Relaxed structures from a DFT study of the reaction O-H* + Hf(OMe)4 → O-Hf(OMe)3* + MeOH (first ligand exchange) on hydroxylated monoclinic HfO2(-111), with 2.3 terminal OH and 2.3 bridging OH per nm²

They can include metastable forms and reference structures, such as a clean host or a free molecule. Learned potentials proposed many of the starting structures, and made any amorphous part.

A slab (C4H24Hf37O82), relaxed in r2SCAN+rVV10 with the first 45 atoms held:
147
Lattice="11.8704 0 0 -4.9449 11.0328 0 0 0 27.5" pbc="T T F"
H 5.751 0.775 6.004
H 0.148 4.439 6
H 6.411 8.122 6.001
O 6.536 0.742 6.556
O 0.933 4.409 6.553
O 7.196 8.091 6.554
H 7.313 2.317 6.789
H 1.708 5.995 6.787
H -3.897 9.674 6.787
O 7.827 3.063 7.194
O 2.221 6.74 7.193
O -3.384 10.418 7.194
O 10.59 0.437 7.717
O 4.985 4.115 7.717
O -0.62 7.793 7.717
O 4.18 0.523 7.891
O -1.425 4.201 7.891
O 4.84 7.878 7.891
O 1.743 1.992 8.309
Hf 9.5 2.307 8.263
O 8.008 5.67 8.308
Hf 3.895 5.984 8.263
O 2.403 9.348 8.307
Hf -1.71 9.662 8.263
Hf 6.26 0.164 8.485
O 8.253 0.694 8.528
Hf 3.756 2.563 8.468
Hf 0.655 3.841 8.484
O 2.648 4.372 8.528
Hf -1.849 6.241 8.467
Hf 6.92 7.519 8.484
O -2.957 8.05 8.527
Hf 4.416 9.918 8.467
Hf 0.508 0.409 8.787
Hf 6.774 4.087 8.787
Hf 1.168 7.764 8.787
O 5.817 2.115 9.188
O 0.213 5.793 9.187
O 6.478 9.47 9.187
O -0.555 2.245 9.378
O 5.71 5.923 9.378
O 0.105 9.6 9.378
O 8.502 3.201 9.728
O 2.897 6.879 9.728
O -2.708 10.556 9.728
O 3.697 2.774 10.426
O -1.894 6.47 10.447
O 4.378 10.148 10.422
O 6.606 0.159 10.777
O 1.019 3.85 10.799
O 7.302 7.508 10.82
O 0.206 0.293 10.946
O 6.472 3.993 10.945
O 0.854 7.654 10.955
Hf 5.499 1.978 11.274
Hf -0.12 5.665 11.312
Hf 6.162 9.327 11.282
Hf -0.267 2.29 11.533
O -1.394 4.084 11.529
O 4.883 7.77 11.515
O 4.214 0.409 11.581
Hf 5.989 5.978 11.595
Hf 0.38 9.645 11.591
O 9.649 1.68 11.726
O 4.019 5.367 11.696
Hf 2.914 7.206 11.728
O -1.587 9.013 11.739
Hf 8.509 3.506 11.757
Hf -2.684 10.843 11.751
Hf 8.357 0.131 11.953
Hf 2.761 3.807 11.978
Hf -2.826 7.429 12.039
O 1.776 1.784 12.33
O 2.423 9.193 12.299
O 8.017 5.474 12.386
O 7.228 1.961 12.488
O 1.645 5.658 12.55
O -3.98 9.307 12.552
O 4.535 2.964 12.815
O 5.169 10.258 12.837
O -1.09 6.517 12.923
O -0.211 2.733 13.548
O 5.995 6.343 13.628
O 0.364 9.934 13.618
O 3.305 7.284 13.818
O 8.837 3.513 13.898
O 8.054 0.04 14.044
O -2.339 10.891 13.959
O 2.396 3.682 14.063
O -3.17 7.361 14.159
Hf 1.511 1.715 14.449
Hf 2.144 9.083 14.432
Hf 7.708 5.388 14.519
O 0.201 0.167 14.684
Hf 2.101 5.724 14.706
O 0.91 7.484 14.73
Hf -3.649 9.349 14.711
O 5.628 1.39 14.829
Hf 7.619 1.949 14.801
Hf 4.513 3.207 14.756
Hf 5.147 10.609 14.772
O 6.53 3.769 14.947
Hf -1.24 3.475 15.047
Hf -1.052 6.839 14.955
O 6.292 8.808 15.049
O 0.18 5.088 15.187
O 4.11 5.147 15.18
Hf 4.9 7.172 15.207
Hf -0.585 10.907 15.208
O 9.707 1.607 15.409
O 3.255 1.747 15.544
O -2.335 5.257 15.544
O -1.623 8.866 15.512
O 3.923 9.117 15.536
O 0.396 2.545 16.13
O 6.644 6.317 16.149
O 1.215 10.007 16.068
O 2.989 6.773 16.432
H 1.717 10.715 16.529
H 0.921 3.156 16.655
O 7.392 1.388 16.753
H 7.214 6.809 16.792
H 2.546 7.542 16.811
O -3.669 9.724 16.829
O -0.734 7.121 17.13
H 8.216 1.369 17.247
H 7.365 9.462 17.224
O -1.113 10.674 17.274
Hf -1.956 8.73 17.624
H 0.868 6.028 17.831
H -0.703 5.193 17.886
H 4.94 1.221 18.03
C -0.201 6.157 18.022
O 8.361 7.438 17.953
H 3.171 1.424 18.088
C 3.988 0.707 18.202
H 8.775 5.431 18.262
C 8.407 6.31 18.804
H -0.342 6.48 19.056
H 3.983 0.312 19.22
H 7.402 6.082 19.174
O -1.402 8.845 19.473
H -2.814 6.489 19.669
H 0.344 9.582 20.291
C -0.573 9.052 20.574
H -0.286 8.095 21.025
H -1.089 9.642 21.339

A slab (C4H24Hf37O82), relaxed in r2SCAN+rVV10 with the first 45 atoms held:
147
Lattice="11.8704 0 0 -4.9449 11.0328 0 0 0 27.5" pbc="T T F"
H 5.751 0.775 6.004
H 0.148 4.439 6
H 6.411 8.122 6.001
O 6.536 0.742 6.556
O 0.933 4.409 6.553
O 7.196 8.091 6.554
H 7.313 2.317 6.789
H 1.708 5.995 6.787
H -3.897 9.674 6.787
O 7.827 3.063 7.194
O 2.221 6.74 7.193
O -3.384 10.418 7.194
O 10.59 0.437 7.717
O 4.985 4.115 7.717
O -0.62 7.793 7.717
O 4.18 0.523 7.891
O -1.425 4.201 7.891
O 4.84 7.878 7.891
O 1.743 1.992 8.309
Hf 9.5 2.307 8.263
O 8.008 5.67 8.308
Hf 3.895 5.984 8.263
O 2.403 9.348 8.307
Hf -1.71 9.662 8.263
Hf 6.26 0.164 8.485
O 8.253 0.694 8.528
Hf 3.756 2.563 8.468
Hf 0.655 3.841 8.484
O 2.648 4.372 8.528
Hf -1.849 6.241 8.467
Hf 6.92 7.519 8.484
O -2.957 8.05 8.527
Hf 4.416 9.918 8.467
Hf 0.508 0.409 8.787
Hf 6.774 4.087 8.787
Hf 1.168 7.764 8.787
O 5.817 2.115 9.188
O 0.213 5.793 9.187
O 6.478 9.47 9.187
O -0.555 2.245 9.378
O 5.71 5.923 9.378
O 0.105 9.6 9.378
O 8.502 3.201 9.728
O 2.897 6.879 9.728
O -2.708 10.556 9.728
O 3.702 2.768 10.428
O -1.905 6.462 10.438
O 4.368 10.132 10.429
O 6.607 0.142 10.792
O 1.01 3.833 10.782
O 7.293 7.513 10.804
O 0.207 0.293 10.946
O 6.474 3.985 10.938
O 0.861 7.662 10.949
Hf 5.496 1.976 11.288
Hf -0.123 5.666 11.311
Hf 6.156 9.328 11.284
Hf -0.266 2.284 11.533
Hf 6.003 5.969 11.542
O 4.223 0.413 11.61
O -1.393 4.085 11.565
O 4.882 7.768 11.563
Hf 0.382 9.636 11.607
O 9.637 1.666 11.703
O 4.032 5.369 11.689
Hf 2.904 7.184 11.749
O -1.594 9.034 11.71
Hf -2.684 10.858 11.748
Hf 8.513 3.489 11.751
Hf 8.354 0.113 11.974
Hf 2.759 3.813 11.96
Hf -2.818 7.446 12.024
O 1.783 1.8 12.334
O 8.033 5.467 12.366
O 2.424 9.162 12.35
O 7.226 1.946 12.496
O 1.632 5.641 12.501
O -3.976 9.315 12.542
O 4.555 3.002 12.829
O 5.172 10.266 12.848
O -1.074 6.617 12.883
O -0.243 2.645 13.542
O 6.026 6.329 13.575
O 0.344 9.877 13.646
O 8.815 3.489 13.895
O 3.243 7.207 13.902
O 2.441 3.704 14.042
O -2.343 10.908 13.958
O 8.042 0.009 14.074
O -3.167 7.359 14.147
Hf 1.489 1.729 14.467
Hf 7.747 5.358 14.498
Hf 2.118 9.04 14.49
O 0.196 0.172 14.716
Hf -3.619 9.37 14.695
O 5.601 1.426 14.813
Hf 7.599 1.935 14.802
Hf 4.504 3.259 14.78
Hf 2.009 5.622 14.788
Hf 5.138 10.591 14.789
O 6.516 3.789 14.945
O 0.02 5.061 14.853
Hf -1.091 6.827 14.943
O 0.929 7.441 14.943
Hf -1.255 3.45 15.036
O 6.317 8.812 14.984
Hf 5.023 7.169 15.059
Hf -0.595 10.923 15.219
O 9.684 1.564 15.419
O 4.098 5.281 15.396
O 3.26 1.778 15.534
O 9.498 5.242 15.547
O -1.632 8.887 15.513
O 3.933 9.016 15.554
O 0.432 2.674 16.094
O 6.694 6.337 16.115
O 1.212 10.065 16.074
H 0.973 3.41 16.483
H 1.707 10.772 16.544
O 1.838 4.939 16.713
O 7.356 1.436 16.765
H 7.24 6.807 16.791
O -3.696 9.735 16.797
O -0.937 7.032 17.122
H 2.682 4.882 17.168
H 7.344 9.472 17.204
H 8.176 1.412 17.267
O -1.152 10.683 17.266
Hf -2.009 8.73 17.627
H 0.05 5.37 17.827
H 3.104 1.444 18.035
H -1.739 5.326 17.977
H 4.872 1.22 18.083
C -0.845 5.95 18.052
O 8.261 7.541 18.081
C 3.905 0.719 18.2
H 7.872 5.679 18.892
H -0.775 6.344 19.069
H 3.835 0.326 19.216
C 7.987 6.725 19.198
O -1.381 8.864 19.451
H 7.051 7.039 19.677
H 8.786 6.783 19.945
H 0.457 9.616 20.018
C -0.408 9.081 20.428
H -0.054 8.127 20.835
H -0.819 9.669 21.255

A slab (C4H24Hf37O82), relaxed in r2SCAN+rVV10 with the first 45 atoms held:
147
Lattice="11.8704 0 0 -4.9449 11.0328 0 0 0 27.5" pbc="T T F"
H 5.751 0.775 6.004
H 0.148 4.439 6
H 6.411 8.122 6.001
O 6.536 0.742 6.556
O 0.933 4.409 6.553
O 7.196 8.091 6.554
H 7.313 2.317 6.789
H 1.708 5.995 6.787
H -3.897 9.674 6.787
O 7.827 3.063 7.194
O 2.221 6.74 7.193
O -3.384 10.418 7.194
O 10.59 0.437 7.717
O 4.985 4.115 7.717
O -0.62 7.793 7.717
O 4.18 0.523 7.891
O -1.425 4.201 7.891
O 4.84 7.878 7.891
O 1.743 1.992 8.309
Hf 9.5 2.307 8.263
O 8.008 5.67 8.308
Hf 3.895 5.984 8.263
O 2.403 9.348 8.307
Hf -1.71 9.662 8.263
Hf 6.26 0.164 8.485
O 8.253 0.694 8.528
Hf 3.756 2.563 8.468
Hf 0.655 3.841 8.484
O 2.648 4.372 8.528
Hf -1.849 6.241 8.467
Hf 6.92 7.519 8.484
O -2.957 8.05 8.527
Hf 4.416 9.918 8.467
Hf 0.508 0.409 8.787
Hf 6.774 4.087 8.787
Hf 1.168 7.764 8.787
O 5.817 2.115 9.188
O 0.213 5.793 9.187
O 6.478 9.47 9.187
O -0.555 2.245 9.378
O 5.71 5.923 9.378
O 0.105 9.6 9.378
O 8.502 3.201 9.728
O 2.897 6.879 9.728
O -2.708 10.556 9.728
O 3.702 2.769 10.427
O -1.905 6.466 10.441
O 4.37 10.132 10.43
O 6.609 0.141 10.792
O 1.008 3.836 10.78
O 7.295 7.518 10.81
O 0.206 0.292 10.946
O 6.472 3.983 10.938
O 0.86 7.661 10.949
Hf 5.495 1.976 11.288
Hf -0.127 5.668 11.314
Hf 6.156 9.329 11.287
Hf -0.267 2.286 11.53
Hf 6.004 5.969 11.539
O 4.225 0.413 11.61
O -1.394 4.085 11.563
O 4.881 7.768 11.563
Hf 0.383 9.634 11.604
O 9.637 1.665 11.702
Hf 8.513 3.487 11.749
O 4.032 5.368 11.683
O -1.594 9.034 11.708
Hf -2.683 10.856 11.747
Hf 2.904 7.181 11.75
Hf 8.355 0.11 11.975
Hf 2.758 3.817 11.956
Hf -2.817 7.447 12.035
O 1.783 1.804 12.322
O 2.426 9.159 12.349
O 8.035 5.465 12.36
O 7.227 1.943 12.496
O 1.629 5.64 12.503
O -3.973 9.321 12.555
O 4.549 2.999 12.83
O -1.077 6.617 12.894
O 5.174 10.264 12.854
O -0.241 2.65 13.539
O 6.018 6.319 13.567
O 0.344 9.87 13.642
O 8.821 3.481 13.893
O 3.239 7.198 13.905
O -2.345 10.919 13.947
O 2.437 3.703 14.041
O 8.044 0.004 14.075
O -3.173 7.357 14.154
Hf 1.498 1.737 14.443
Hf 7.746 5.352 14.49
Hf 2.121 9.029 14.487
O 0.191 0.183 14.719
Hf -3.634 9.383 14.708
O 5.6 1.424 14.808
Hf 7.601 1.931 14.797
Hf 4.502 3.259 14.781
Hf 2.001 5.62 14.798
Hf 5.135 10.58 14.798
O 6.514 3.779 14.929
O 0.013 5.058 14.863
Hf -1.257 3.445 15.037
Hf -1.105 6.827 14.962
O 0.922 7.438 14.958
O 6.323 8.8 14.98
Hf 5.029 7.158 15.062
Hf -0.589 10.923 15.203
O 9.685 1.558 15.421
O 4.09 5.273 15.404
O 3.254 1.776 15.539
O -1.649 8.893 15.503
O 9.495 5.234 15.551
O 3.935 9.005 15.551
O 0.438 2.652 16.098
O 6.69 6.303 16.088
O 1.226 10.065 16.057
H 0.973 3.395 16.484
H 1.721 10.764 16.535
O 1.812 4.942 16.723
H 7.302 6.779 16.713
O 7.361 1.441 16.762
O -3.632 9.999 16.79
H -3.807 10.928 16.964
H 2.65 4.889 17.191
O -1.002 7.087 17.152
H 8.181 1.424 17.262
O -1.054 10.708 17.274
Hf -2.036 8.829 17.616
H -0.146 5.334 17.815
O 8.217 7.609 17.836
H 5.184 1.156 17.936
H -1.916 5.498 18.113
C -0.953 6.013 18.096
H 6.46 8.681 18.122
C 4.224 0.701 18.202
H 3.451 1.476 18.198
C 7.109 7.961 18.64
H 6.524 7.066 18.875
H -0.746 6.411 19.093
H 4.304 0.274 19.202
O -1.657 9 19.497
H 7.434 8.415 19.583
C -1.166 9.015 20.801
H -0.35 8.294 20.918
H -0.783 10.006 21.069
H -1.958 8.753 21.511

A slab (C4H24Hf37O82), relaxed in r2SCAN+rVV10 with the first 45 atoms held:
147
Lattice="11.8704 0 0 -4.9449 11.0328 0 0 0 27.5" pbc="T T F"
H 5.751 0.775 6.004
H 0.148 4.439 6
H 6.411 8.122 6.001
O 6.536 0.742 6.556
O 0.933 4.409 6.553
O 7.196 8.091 6.554
H 7.313 2.317 6.789
H 1.708 5.995 6.787
H -3.897 9.674 6.787
O 7.827 3.063 7.194
O 2.221 6.74 7.193
O -3.384 10.418 7.194
O 10.59 0.437 7.717
O 4.985 4.115 7.717
O -0.62 7.793 7.717
O 4.18 0.523 7.891
O -1.425 4.201 7.891
O 4.84 7.878 7.891
O 1.743 1.992 8.309
Hf 9.5 2.307 8.263
O 8.008 5.67 8.308
Hf 3.895 5.984 8.263
O 2.403 9.348 8.307
Hf -1.71 9.662 8.263
Hf 6.26 0.164 8.485
O 8.253 0.694 8.528
Hf 3.756 2.563 8.468
Hf 0.655 3.841 8.484
O 2.648 4.372 8.528
Hf -1.849 6.241 8.467
Hf 6.92 7.519 8.484
O -2.957 8.05 8.527
Hf 4.416 9.918 8.467
Hf 0.508 0.409 8.787
Hf 6.774 4.087 8.787
Hf 1.168 7.764 8.787
O 5.817 2.116 9.188
O 0.213 5.793 9.187
O 6.478 9.47 9.187
O -0.556 2.245 9.378
O 5.71 5.923 9.378
O 0.104 9.6 9.378
O 8.502 3.201 9.728
O 2.897 6.879 9.728
O -2.708 10.556 9.728
O 3.701 2.767 10.428
O -1.906 6.462 10.439
O 4.367 10.131 10.429
O 6.608 0.142 10.792
O 1.009 3.833 10.781
O 7.292 7.513 10.806
O 0.206 0.293 10.945
O 6.474 3.984 10.938
O 0.861 7.662 10.949
Hf 5.496 1.976 11.288
Hf -0.124 5.666 11.311
Hf 6.155 9.328 11.286
Hf -0.267 2.283 11.531
Hf 6.003 5.968 11.541
O 4.225 0.413 11.611
O -1.393 4.085 11.567
O 4.882 7.768 11.568
Hf 0.382 9.635 11.606
O 9.636 1.667 11.701
O 4.031 5.368 11.685
Hf 2.904 7.182 11.75
O -1.593 9.033 11.708
Hf -2.684 10.857 11.746
Hf 8.512 3.49 11.751
Hf 8.355 0.113 11.975
Hf 2.758 3.814 11.958
Hf -2.818 7.446 12.027
O 1.782 1.8 12.33
O 8.034 5.466 12.367
O 2.424 9.162 12.351
O 7.226 1.945 12.498
O 1.631 5.639 12.502
O -3.973 9.317 12.539
O 4.554 3.002 12.83
O 5.173 10.273 12.848
O -1.073 6.617 12.887
O -0.243 2.641 13.542
O 6.019 6.312 13.573
O 0.342 9.873 13.646
O 8.815 3.487 13.897
O 3.237 7.202 13.903
O 2.436 3.701 14.04
O -2.342 10.911 13.952
O 8.043 0.007 14.076
O -3.165 7.356 14.147
Hf 1.494 1.727 14.458
Hf 7.743 5.36 14.502
Hf 2.116 9.035 14.489
O 0.195 0.171 14.718
Hf -3.631 9.374 14.695
O 5.601 1.425 14.813
Hf 7.599 1.934 14.802
Hf 4.503 3.26 14.78
Hf 2.005 5.618 14.789
Hf 5.134 10.583 14.794
O 6.516 3.785 14.948
O 0.015 5.058 14.856
Hf -1.097 6.824 14.946
O 0.924 7.438 14.947
O 6.314 8.801 14.94
Hf -1.258 3.446 15.033
Hf 5.023 7.165 15.057
Hf -0.595 10.925 15.213
O 9.684 1.562 15.423
O 4.089 5.275 15.397
O 3.258 1.779 15.534
O -1.644 8.889 15.517
O 9.497 5.24 15.555
O 3.933 9.009 15.555
O 0.431 2.663 16.098
O 6.682 6.336 16.105
O 1.215 10.063 16.068
H 0.971 3.401 16.483
H 1.711 10.767 16.541
O 1.825 4.937 16.716
O 7.36 1.432 16.767
H 7.225 6.808 16.791
O -3.68 9.802 16.772
O -0.934 7.057 17.138
H -0.089 0.247 17.247
H 2.67 4.88 17.171
H 8.186 1.406 17.258
O -1.112 10.698 17.271
H 6.236 9.588 17.425
C 7.097 10.258 17.545
Hf -2.014 8.761 17.614
H 0.035 5.39 17.858
H -1.752 5.356 17.991
O 8.252 7.53 17.967
H 5.046 1.154 18.055
H 3.298 1.502 18.06
C -0.856 5.982 18.073
C 4.05 0.72 18.201
H 8.382 6.817 18.598
H -4.514 10.263 18.608
H -0.788 6.379 19.09
H 3.981 0.331 19.218
O -1.445 8.895 19.456
H 0.338 9.585 20.231
C -0.572 9.053 20.531
H -0.276 8.077 20.933
H -1.053 9.618 21.337

A slab (C3H20Hf37O81), relaxed in r2SCAN+rVV10 with the first 45 atoms held:
141
Lattice="11.8704 0 0 -4.9449 11.0328 0 0 0 27.5" pbc="T T F"
H 5.751 0.775 6.004
H 0.148 4.439 6
H 6.411 8.122 6.001
O 6.536 0.742 6.556
O 0.933 4.409 6.553
O 7.196 8.091 6.554
H 7.313 2.317 6.789
H 1.708 5.995 6.787
H -3.897 9.674 6.787
O 7.827 3.063 7.194
O 2.221 6.74 7.193
O -3.384 10.418 7.194
O 10.59 0.437 7.717
O 4.985 4.115 7.717
O -0.62 7.793 7.717
O 4.18 0.523 7.891
O -1.425 4.201 7.891
O 4.84 7.878 7.891
O 1.743 1.992 8.309
Hf 9.5 2.307 8.263
O 8.008 5.67 8.308
Hf 3.895 5.984 8.263
O 2.403 9.348 8.307
Hf -1.71 9.662 8.263
Hf 6.26 0.164 8.485
O 8.253 0.694 8.528
Hf 3.756 2.563 8.468
Hf 0.655 3.841 8.484
O 2.648 4.372 8.528
Hf -1.849 6.241 8.467
Hf 6.92 7.519 8.484
O -2.957 8.05 8.527
Hf 4.416 9.918 8.467
Hf 0.508 0.409 8.787
Hf 6.774 4.087 8.787
Hf 1.168 7.764 8.787
O 5.817 2.115 9.188
O 0.213 5.793 9.187
O 6.478 9.47 9.187
O -0.555 2.245 9.378
O 5.71 5.923 9.378
O 0.105 9.6 9.378
O 8.502 3.201 9.728
O 2.897 6.879 9.728
O -2.708 10.556 9.728
O 3.696 2.76 10.43
O -1.909 6.455 10.439
O 4.364 10.119 10.433
O 6.608 0.145 10.786
O 1.005 3.825 10.786
O 7.286 7.506 10.804
O 0.209 0.293 10.942
O 6.474 3.981 10.937
O 0.863 7.661 10.946
Hf 5.492 1.974 11.288
Hf -0.127 5.664 11.31
Hf 6.158 9.329 11.294
Hf -0.268 2.275 11.535
Hf 6 5.961 11.541
O 4.223 0.415 11.626
O -1.385 4.083 11.604
O 4.886 7.771 11.609
Hf 0.39 9.636 11.588
O 9.626 1.674 11.669
Hf 8.511 3.487 11.747
O 4.02 5.366 11.667
Hf 2.901 7.18 11.745
O -1.584 9.033 11.702
Hf -2.69 10.845 11.755
Hf 8.358 0.117 11.977
Hf 2.754 3.808 11.963
Hf -2.822 7.455 12.025
O 1.776 1.788 12.351
O 8.038 5.466 12.367
O 2.432 9.158 12.351
O 7.225 1.943 12.498
O 1.628 5.639 12.498
O -3.967 9.306 12.531
O 4.558 3.019 12.828
O 5.209 10.352 12.844
O -1.07 6.633 12.879
O -0.276 2.539 13.564
O 5.985 6.222 13.573
O 0.373 9.902 13.617
O 8.799 3.475 13.892
O 3.213 7.198 13.905
O 2.422 3.693 14.044
O -2.392 10.891 13.969
O 3.098 11.031 14.079
O -3.164 7.331 14.15
Hf 1.474 1.697 14.489
Hf 7.737 5.342 14.492
Hf 2.107 9.038 14.496
O 6.257 8.754 14.75
O 5.601 1.432 14.781
Hf 7.596 1.928 14.803
Hf 4.501 3.267 14.777
O 0.003 5.043 14.809
Hf 1.991 5.61 14.788
Hf -3.656 9.306 14.779
Hf 5.139 10.568 14.802
Hf -1.099 6.81 14.926
O 0.228 0.108 14.977
Hf -1.27 3.428 15.036
O 6.517 3.786 15.005
Hf 4.995 7.156 15.025
O 0.916 7.433 14.971
Hf -0.598 10.929 15.142
O 9.666 1.56 15.433
O 4.068 5.268 15.411
O -1.511 8.92 15.424
O 3.26 1.783 15.518
O 9.494 5.216 15.542
O 3.928 9.015 15.561
O 0.427 2.692 16.102
O 6.685 6.394 16.107
O 1.172 10.065 16.077
H 0.955 3.443 16.478
H 7.195 7.12 16.515
H 1.68 10.789 16.517
O 1.769 4.977 16.727
O 7.33 1.386 16.759
O -3.757 8.851 16.777
H 2.603 4.926 17.203
O -1.119 7.025 17.151
O -1.224 10.753 17.229
H 8.149 1.35 17.262
Hf -1.975 8.854 17.499
H -0.166 5.341 17.858
H 5.019 1.109 18.049
H -1.951 5.348 18.041
H 3.292 1.559 18.065
C -1.041 5.95 18.093
C 4 0.739 18.193
H -0.934 6.356 19.101
H 3.907 0.323 19.198
O -2.061 8.813 19.428
C -2.101 8.773 20.821
H -1.707 7.821 21.192
H -3.13 8.881 21.18
H -1.499 9.58 21.252

A slab (C3H20Hf37O81), relaxed in r2SCAN+rVV10 with the first 45 atoms held:
141
Lattice="11.8704 0 0 -4.9449 11.0328 0 0 0 27.5" pbc="T T F"
H 5.751 0.775 6.004
H 0.148 4.439 6
H 6.411 8.122 6.001
O 6.536 0.742 6.556
O 0.933 4.409 6.553
O 7.196 8.091 6.554
H 7.313 2.317 6.789
H 1.708 5.995 6.787
H -3.897 9.674 6.787
O 7.827 3.063 7.194
O 2.221 6.74 7.193
O -3.384 10.418 7.194
O 10.59 0.437 7.717
O 4.985 4.115 7.717
O -0.62 7.793 7.717
O 4.18 0.523 7.891
O -1.425 4.201 7.891
O 4.84 7.878 7.891
O 1.743 1.992 8.309
Hf 9.5 2.307 8.263
O 8.008 5.67 8.308
Hf 3.895 5.984 8.263
O 2.403 9.348 8.307
Hf -1.71 9.662 8.263
Hf 6.26 0.164 8.485
O 8.253 0.694 8.528
Hf 3.756 2.563 8.468
Hf 0.655 3.841 8.484
O 2.648 4.372 8.528
Hf -1.849 6.241 8.467
Hf 6.92 7.519 8.484
O -2.957 8.05 8.527
Hf 4.416 9.918 8.467
Hf 0.508 0.409 8.787
Hf 6.774 4.087 8.787
Hf 1.168 7.764 8.787
O 5.817 2.115 9.188
O 0.213 5.793 9.187
O 6.478 9.47 9.187
O -0.555 2.245 9.378
O 5.71 5.923 9.378
O 0.105 9.6 9.378
O 8.502 3.201 9.728
O 2.897 6.879 9.728
O -2.708 10.556 9.728
O 3.696 2.76 10.43
O -1.909 6.455 10.439
O 4.364 10.119 10.433
O 6.608 0.145 10.786
O 1.005 3.825 10.786
O 7.286 7.506 10.804
O 0.209 0.293 10.942
O 6.474 3.981 10.937
O 0.863 7.661 10.946
Hf 5.492 1.974 11.288
Hf -0.127 5.664 11.311
Hf 6.158 9.329 11.295
Hf -0.268 2.275 11.535
Hf 6 5.961 11.541
O 4.223 0.414 11.626
O -1.385 4.082 11.604
O 4.886 7.771 11.608
Hf 0.39 9.636 11.588
O 9.625 1.674 11.668
Hf 8.511 3.486 11.748
O 4.02 5.366 11.667
Hf 2.902 7.18 11.746
O -1.584 9.032 11.702
Hf -2.689 10.845 11.755
Hf 8.358 0.117 11.977
Hf 2.754 3.808 11.963
Hf -2.822 7.454 12.025
O 1.776 1.788 12.351
O 8.039 5.466 12.367
O 2.433 9.158 12.352
O 7.225 1.942 12.498
O 1.628 5.639 12.498
O -3.967 9.305 12.531
O 4.558 3.019 12.827
O 5.209 10.353 12.844
O -1.069 6.634 12.878
O -0.276 2.54 13.564
O 5.985 6.222 13.573
O 0.373 9.902 13.618
O 8.799 3.475 13.892
O 3.213 7.199 13.905
O 2.422 3.693 14.043
O -2.391 10.89 13.969
O -3.164 7.331 14.15
O 3.097 11.03 14.079
Hf 1.474 1.697 14.489
Hf 7.737 5.342 14.492
Hf 2.108 9.038 14.496
O 6.257 8.754 14.748
O 5.601 1.431 14.78
Hf 7.595 1.928 14.804
Hf 4.5 3.268 14.777
O 0.003 5.043 14.809
Hf 1.99 5.61 14.788
Hf -3.656 9.306 14.778
Hf 5.139 10.568 14.803
Hf -1.099 6.81 14.927
O 0.228 0.108 14.978
Hf -1.27 3.427 15.036
O 6.516 3.786 15.004
Hf 4.995 7.156 15.024
O 0.916 7.433 14.971
Hf -0.598 10.929 15.144
O 9.666 1.559 15.434
O 4.067 5.268 15.41
O -1.512 8.919 15.425
O 3.26 1.783 15.518
O 9.494 5.215 15.542
O 3.928 9.015 15.562
O 0.427 2.692 16.102
O 6.685 6.394 16.107
O 1.172 10.065 16.078
H 0.956 3.443 16.479
H 7.196 7.12 16.514
H 1.677 10.787 16.521
O 1.77 4.974 16.727
O 7.329 1.388 16.76
O -3.759 8.85 16.776
H 2.604 4.923 17.202
O -1.119 7.025 17.152
O -1.227 10.751 17.23
H 8.146 1.354 17.265
Hf -1.978 8.853 17.5
H -0.161 5.346 17.863
H -1.947 5.344 18.038
H 4.967 1.146 18.059
H 3.225 1.541 18.067
C -1.04 5.95 18.094
C 3.959 0.744 18.197
H -0.941 6.356 19.104
H 3.873 0.323 19.201
O -2.071 8.814 19.429
C -2.127 8.778 20.821
H -1.686 7.85 21.202
H -3.164 8.834 21.166
H -1.574 9.618 21.254
